Relaxed surfaces of Ba2AlLiB2F14 (R3)

Miller indices refer to the conventional cell with roughly a = 5.2 Å, c = 34.3 Å. A slab's termination, or an adsorbate's site, needn't be the most stable one. Unless it was free, the lattice is the bulk crystal's, which may come from another functional.

A (0001) slab (1 Al, 2 B, 2 Ba, 14 F and 1 Li atoms), relaxed in r2SCAN with the first 8 atoms held:
20
Lattice="5.1836 0 0 -2.5918 4.4891 0 0 0 27.5132" pbc="T T F"
F 1.742 0.269 12.718
F 4.08 1.374 12.718
F 1.954 2.846 12.718
Li 0 0 13.755
Al 2.592 1.496 13.753
F 3.437 0.266 14.79
F 1.104 1.38 14.79
F 3.235 2.843 14.79
F 0 0 7.926
B 0 0 9.264
F 1.141 0.655 9.814
F 4.046 0.661 9.814
F 2.588 3.174 9.814
Ba 0 2.993 11.009
Ba 0 2.993 16.505
F 1.451 0.839 17.703
F 3.731 0.837 17.703
F 2.593 2.813 17.703
B 2.592 1.496 18.251
F 2.592 1.496 19.589

A (10-11) slab (3 Al, 6 B, 6 Ba, 42 F and 3 Li atoms), relaxed in r2SCAN with the first 24 atoms held:
60
Lattice="5.1836 0 0 -2.5918 11.4564 0 0 0 29.2873" pbc="T T F"
F -1.136 7.242 12.351
F 1.139 7.242 12.356
F 1.742 10.197 12.355
Li 0 11.26 12.486
B 0 6.822 13.071
F 0 5.455 13.251
Ba 0 2.724 13.611
F 2.593 3.96 13.632
F 3.235 1.045 13.983
F -0.003 7.499 14.306
Ba 2.592 8.734 14.328
F -0.638 10.447 14.25
F 2.592 6.003 14.688
B 2.592 4.635 14.868
F 1.104 1.236 15.433
Al 2.592 0.193 15.453
F 1.453 4.218 15.584
F 3.729 4.218 15.587
F 1.488 10.639 15.71
F 3.437 1.381 16.538
F -1.453 7.829 16.806
F 1.456 7.828 16.801
F -0.85 10.783 16.806
Li 0 0.39 16.937
F 1.288 6.665 7.856
F 3.581 6.671 7.894
F 2.419 4.774 8.524
B 2.426 6.184 8.501
F -0.251 3.241 9.178
F 0.6 0.276 9.389
Ba 2.298 2.096 9.482
F 2.402 6.681 9.833
Ba -0.109 8.011 9.92
F 1.839 9.676 9.866
F -0.268 5.359 10.075
B -0.245 4.028 10.369
F 3.676 0.579 10.876
Al 2.555 10.948 10.914
F 3.836 3.634 11.133
F 0.93 3.699 11.077
F -1.121 9.998 11.192
F 0.87 0.836 11.828
B 2.595 7.374 17.517
F 2.585 6.008 17.626
F -0.065 4.535 18.143
Ba 2.489 3.293 18.255
F 1.834 10.961 18.425
F 0.556 1.531 18.516
F 2.598 8 18.776
Ba 0.055 9.233 18.848
F -0.031 6.563 19.251
B -0.073 5.169 19.431
F 3.481 1.588 19.82
Al 4.954 0.521 19.861
F -1.398 10.846 20.019
F 1.059 4.742 20.106
F 3.94 4.798 20.068
F 1.292 10.906 20.862
Li 2.312 0.612 21.005
F 0.611 1.444 21.097

A (10-14) slab (3 Al, 6 B, 6 Ba, 42 F and 3 Li atoms), relaxed in r2SCAN with the first 24 atoms held:
60
Lattice="5.1836 0 0 0 12.8389 0 0 0 27.8268" pbc="T T F"
F 1.139 2.048 11.876
F 4.048 2.046 11.871
F 1.137 11.078 11.984
F 4.045 11.076 11.981
F 4.545 5.711 12.542
B 0 1.902 12.692
F 3.696 8.227 12.874
Ba 2.592 4.131 13.209
F 0 0.682 13.335
Al 0 7.256 13.254
F 5.181 2.965 13.616
F 1.488 6.397 13.844
F 0.845 8.746 13.859
F 2.593 12.251 14.211
F 2.592 1.694 14.493
Li 2.592 7.955 14.577
Ba 0 11.084 14.619
F 4.334 6.912 14.822
B 2.592 0.474 15.136
F 3.235 9.638 15.55
F 1.456 4.139 15.843
F 3.73 4.141 15.847
F 1.453 0.33 15.953
F 3.729 0.332 15.955
F 1.513 0.172 7.861
F 3.814 0.179 7.891
F 1.907 3.866 8.425
B 2.654 12.786 8.63
F 1.085 6.228 8.987
F 2.646 11.507 9.182
Ba 0.089 2.062 9.326
Al 2.382 5.177 9.475
F 2.639 0.939 9.669
F 3.916 4.309 9.833
F 3.347 6.631 9.874
F 0.001 10.173 10.224
F 0.007 12.452 10.529
Li 5.077 5.965 10.587
Ba 2.572 9.037 10.753
F 1.516 4.702 10.909
B 5.183 11.235 11.174
F 0.618 7.559 11.547
F 1.924 7.72 16.33
B 2.595 3.989 16.674
F 1.026 10.211 16.686
Al 2.481 9.239 17.211
F 2.592 2.78 17.307
Ba 0.043 6.273 17.311
F 2.597 5.065 17.596
F 3.945 8.374 17.773
F 3.245 10.714 17.9
F 0.01 1.771 18.039
Li 0.01 10.208 18.39
F 1.468 8.769 18.59
Ba 2.534 0.3 18.652
F 5.159 3.956 18.773
F 0.412 11.881 19.017
B 5.171 2.598 19.177
F 1.129 2.335 19.934
F 4.02 2.304 19.911
